Relaxed surfaces of HgTe (P-3m1)

Miller indices refer to the conventional cell with roughly a = 4.7 Å, c = 6.9 Å. A slab's termination, or an adsorbate's site, needn't be the most stable one. Unless it was free, the lattice is the bulk crystal's, which may come from another functional.

A (10-12) slab (12 Hg and 12 Te atoms), relaxed in r2SCAN+rVV10 with the first 12 atoms held:
24
Lattice="4.6252 0 0 0 10.8454 0 0 0 30.3721" pbc="T T F"
Te 0 2.352 12.186
Hg 2.313 0.778 12.442
Hg 2.313 8.088 12.53
Te 0 6.514 12.786
Te 2.313 10.239 14.886
Hg 0 8.664 15.142
Hg 0 5.13 15.23
Te 2.313 3.555 15.486
Te 0 7.28 17.586
Hg 2.313 5.705 17.842
Hg 2.313 2.171 17.93
Te 0 0.596 18.186
Te 0 1.378 7.292
Hg 2.313 2.813 7.896
Te 2.313 5.317 9.056
Hg 0 0.342 9.876
Te 2.313 9.516 10.144
Hg 0 4.478 10.348
Hg 0 9.316 20.024
Te 2.313 4.278 20.228
Hg 0 2.606 20.496
Te 2.313 8.477 21.316
Hg 2.313 0.135 22.476
Te 0 1.571 23.08

A (10-12) slab (12 Hg and 12 Te atoms), relaxed in r2SCAN+rVV10 with the first 8 atoms held:
24
Lattice="4.6252 0 0 0 10.8454 0 0 0 28.3596" pbc="T T F"
Te 2.313 5.311 12.53
Hg 0 3.736 12.786
Hg 0 0.202 12.874
Te 2.313 9.473 13.129
Te 0 2.352 15.23
Hg 2.313 0.778 15.486
Hg 2.313 8.088 15.574
Te 0 6.514 15.829
Te 2.313 0.428 6.545
Te 2.313 4.536 7.397
Hg 0 10.168 7.462
Hg 0 5.762 8.224
Hg 2.313 2.104 8.921
Te 0 8.29 9.533
Te 0 1.812 10.543
Hg 2.313 7.122 10.579
Hg 0 4.702 17.78
Te 2.313 10.013 17.816
Te 2.313 3.534 18.827
Hg 0 9.72 19.438
Hg 2.313 6.063 20.136
Hg 2.313 1.657 20.898
Te 0 7.289 20.962
Te 0 0.552 21.815

A (10-13) slab (14 Hg and 14 Te atoms), relaxed in r2SCAN+rVV10 with the first 12 atoms held:
28
Lattice="4.6252 0 0 2.3126 14.0658 0 0 0 29.5278" pbc="T T F"
Hg 4.625 12.764 11.937
Te 4.625 0.293 11.988
Te 4.625 4.262 13.376
Hg 2.313 5.856 13.427
Hg 2.313 9.342 14.019
Te 4.625 10.936 14.07
Te 2.313 0.84 15.457
Hg 4.625 2.434 15.509
Hg 4.625 5.92 16.101
Te 2.313 7.514 16.152
Te 2.313 11.484 17.539
Hg 4.625 13.078 17.591
Te 4.625 0.314 6.961
Hg 2.313 1.603 7.833
Te 4.625 11.192 9.246
Hg 2.313 12.879 9.31
Te 2.313 3.809 9.488
Hg 4.625 2.711 10.575
Hg 4.625 9.278 11.237
Te 2.313 7.68 11.317
Te 4.625 4.096 18.211
Hg 2.313 2.499 18.291
Hg 2.313 9.065 18.953
Te 4.625 7.967 20.039
Hg 2.313 12.963 20.217
Te 2.313 0.584 20.282
Hg 4.625 10.173 21.695
Te 2.313 11.462 22.567

A (01-12) slab (12 Hg and 12 Te atoms), relaxed in r2SCAN+rVV10 with the first 12 atoms held:
24
Lattice="4.6252 0 0 0 10.8454 0 0 0 31.661" pbc="T T F"
Hg 0 3.164 12.186
Te 2.313 8.273 12.53
Te 2.313 3.562 13.731
Hg 0 8.671 14.075
Hg 2.313 6.123 14.886
Te 0 0.386 15.23
Te 0 6.521 16.431
Hg 2.313 0.785 16.775
Hg 0 9.082 17.586
Te 2.313 3.345 17.93
Te 2.313 9.48 19.131
Hg 0 3.743 19.475
Te 2.313 2.268 7.067
Hg 0 3.448 8.082
Hg 2.313 1.143 9.594
Te 0 5.522 9.885
Te 0 0.605 11.05
Hg 2.313 5.63 11.487
Hg 2.313 1.277 20.174
Te 0 6.302 20.611
Te 0 1.385 21.776
Hg 2.313 5.764 22.067
Hg 0 3.459 23.579
Te 2.313 4.639 24.594

A (01-13) slab (14 Hg and 14 Te atoms), relaxed in r2SCAN+rVV10 with the first 14 atoms held:
28
Lattice="4.6252 0 0 -2.3126 14.0658 0 0 0 30.9158" pbc="T T F"
Hg 0 3.96 11.937
Hg 0 9.728 12.733
Te 2.313 4.648 13.376
Te 0 12.463 13.376
Hg 2.313 7.383 14.019
Hg 2.313 13.15 14.815
Te 0 1.819 15.457
Te 0 8.07 15.458
Hg 0 10.805 16.101
Hg 2.313 2.506 16.897
Te 2.313 5.241 17.539
Te 2.313 11.492 17.54
Hg 0 0.161 18.183
Hg 0 5.928 18.979
Te 2.313 2.036 7.118
Hg 0 3.39 7.878
Te 0 5.781 9.239
Hg 2.313 1.448 9.824
Hg 2.313 6.27 10.765
Te 2.313 9.051 11.295
Te 0 1.217 11.352
Te 2.313 0.838 19.621
Te 0 8.671 19.563
Hg 2.313 3.619 20.151
Hg 2.313 8.441 21.092
Te 0 4.107 21.677
Hg 0 6.499 23.037
Te 2.313 7.853 23.797

A (0001) slab (4 Hg and 4 Te atoms), relaxed in r2SCAN+rVV10:
8
Lattice="4.6252 0 0 -2.3126 4.0056 0 0 0 25.633" pbc="T T F"
Te 2.313 1.335 7.131
Hg 0 2.67 8.006
Hg 2.313 1.335 10.31
Te 0 2.67 11.188
Te 2.313 1.335 14.445
Hg 0 2.67 15.323
Hg 2.313 1.335 17.627
Te 0 2.67 18.502
